Relaxed structures: I4/mmm In(101) on C2/m Ni3Sn4(001)

8 cells of In(101) on 3 of Ni3Sn4(001), with [010] along [1-10]; the film is strained by +1.4% and −4.9% in the plane and +3.1% along its normal. The learned potential PET-MAD placed the film on the substrate, for up to three pairs of terminations. DFT then relaxed up to 6 Å on each side of the interface, with the rest of the substrate held and the rest of the film rigid, and the same atoms of each slab alone.

The interface (In40Ni27Sn36), relaxed in r2SCAN+rVV10:
103
Lattice="2.0203 6.0676 0 -10.1015 6.0676 0 0 0 40.32" pbc="T T F"
Sn -2.021 2.15 6.907
Sn -8.082 8.218 6.907
Sn -4.041 8.218 6.907
Ni 0 0.564 6.994
Ni -6.061 6.631 6.994
Ni -2.021 6.631 6.994
Sn -8.083 5.04 7.366
Sn -4.042 5.04 7.366
Sn -0.002 5.04 7.366
Ni -4.042 2.737 8.416
Ni -0.001 2.737 8.416
Ni -6.062 8.804 8.416
Sn 0 0.365 9.441
Sn -6.061 6.432 9.441
Sn -2.02 6.432 9.441
Sn -2.021 3.193 9.965
Sn -8.082 9.261 9.965
Sn -4.041 9.261 9.965
Ni -8.081 4.867 10.132
Ni -4.04 4.867 10.132
Ni 0 4.867 10.132
Ni -6.061 5.277 11.765
Ni -2.02 5.277 11.765
Ni -8.081 11.344 11.765
Sn -8.081 6.983 11.88
Sn -4.041 6.983 11.88
Sn 0 6.983 11.88
Sn -4.041 3.708 12.512
Sn 0 3.708 12.512
Sn -6.061 9.775 12.512
Ni 0 1.363 13.453
Ni -6.061 7.43 13.453
Ni -2.02 7.43 13.453
Sn -6.061 5.085 14.394
Sn -2.02 5.085 14.394
Sn -8.081 11.153 14.394
Sn -2.02 1.81 15.026
Sn -8.081 7.878 15.026
Sn -4.041 7.878 15.026
Ni -4.041 3.517 15.141
Ni 0 3.517 15.141
Ni -6.061 9.584 15.141
Ni -6.048 3.933 16.782
Ni -2.007 3.919 16.775
Ni -8.098 9.99 16.78
Sn -8.091 5.608 16.895
Sn -4.024 5.617 16.88
Sn 0.004 5.618 16.88
Sn -0.002 2.342 17.549
Sn -6.063 8.439 17.487
Sn -1.99 8.449 17.542
Ni -6.051 6.088 18.416
Ni -2.013 6.091 18.435
Ni 2.014 6.05 18.474
Sn -6.028 3.756 19.422
Sn -1.954 3.771 19.434
Sn -8.095 9.783 19.437
Sn -4.016 6.638 19.927
Sn -0.034 6.429 19.996
Sn -8.051 6.543 19.974
Ni -6.067 8.239 20.037
Ni -0.024 2.071 20.175
Ni -1.938 8.315 20.158
In -4.226 4.425 21.98
In -5.694 10.077 21.966
In -1.897 2.45 22.268
In -8.863 9.157 22.327
In -9.954 6.149 22.438
In -6.168 6.969 22.424
In -2.983 7.635 22.576
In -1.012 5.347 22.702
In -4.703 9.371 24.82
In -3.59 3.997 25.103
In -1.274 1.749 25.224
In -7.901 8.643 25.174
In -8.968 5.665 25.339
In -5.759 6.322 25.326
In -0.109 4.697 25.45
In -2.476 6.984 25.425
In -4.859 2.934 28.04
In -1.576 3.692 28.04
In -7.132 5.209 28.04
In -3.849 5.968 28.04
In -0.566 6.726 28.04
In -9.404 7.485 28.04
In -6.121 8.243 28.04
In -8.394 10.518 28.04
In -3.03 2.439 30.758
In 0.253 3.197 30.758
In -5.303 4.714 30.758
In -2.02 5.473 30.758
In 1.263 6.231 30.758
In -7.576 6.99 30.758
In -4.293 7.748 30.758
In -6.566 10.023 30.758
In -1.206 1.969 33.512
In -3.479 4.245 33.512
In -0.196 5.003 33.512
In -9.035 5.762 33.512
In -5.752 6.52 33.512
In -2.469 7.279 33.512
In -8.024 8.795 33.512
In -4.742 9.554 33.512

The strained slab of I4/mmm In(101) alone (In40), relaxed in r2SCAN+rVV10:
40
Lattice="2.0203 6.0676 0 -10.1015 6.0676 0 0 0 24" pbc="T T F"
In -2.986 2.271 6.534
In 0.297 3.029 6.534
In -5.259 4.546 6.534
In -1.976 5.304 6.534
In 1.307 6.063 6.534
In -7.532 6.821 6.534
In -4.249 7.58 6.534
In -6.521 9.855 6.534
In -1.162 1.804 9.287
In -3.435 4.08 9.287
In -0.152 4.838 9.287
In -8.991 5.596 9.287
In -5.708 6.355 9.287
In -2.425 7.113 9.287
In -7.98 8.63 9.287
In -4.697 9.389 9.287
In -1.606 3.581 11.994
In -7.162 5.098 11.994
In -3.879 5.856 11.994
In -0.596 6.615 11.994
In -9.435 7.373 11.994
In -6.152 8.132 11.994
In -2.869 8.89 11.994
In -8.425 10.407 11.994
In -3.061 2.328 14.712
In 0.222 3.086 14.712
In -5.333 4.603 14.712
In -2.05 5.361 14.712
In 1.232 6.12 14.712
In -7.606 6.878 14.712
In -4.323 7.637 14.712
In -6.596 9.912 14.712
In -1.236 1.858 17.466
In -3.509 4.133 17.466
In -0.226 4.892 17.466
In -9.065 5.65 17.466
In -5.782 6.409 17.466
In -2.499 7.167 17.466
In -8.055 8.684 17.466
In -4.772 9.442 17.466
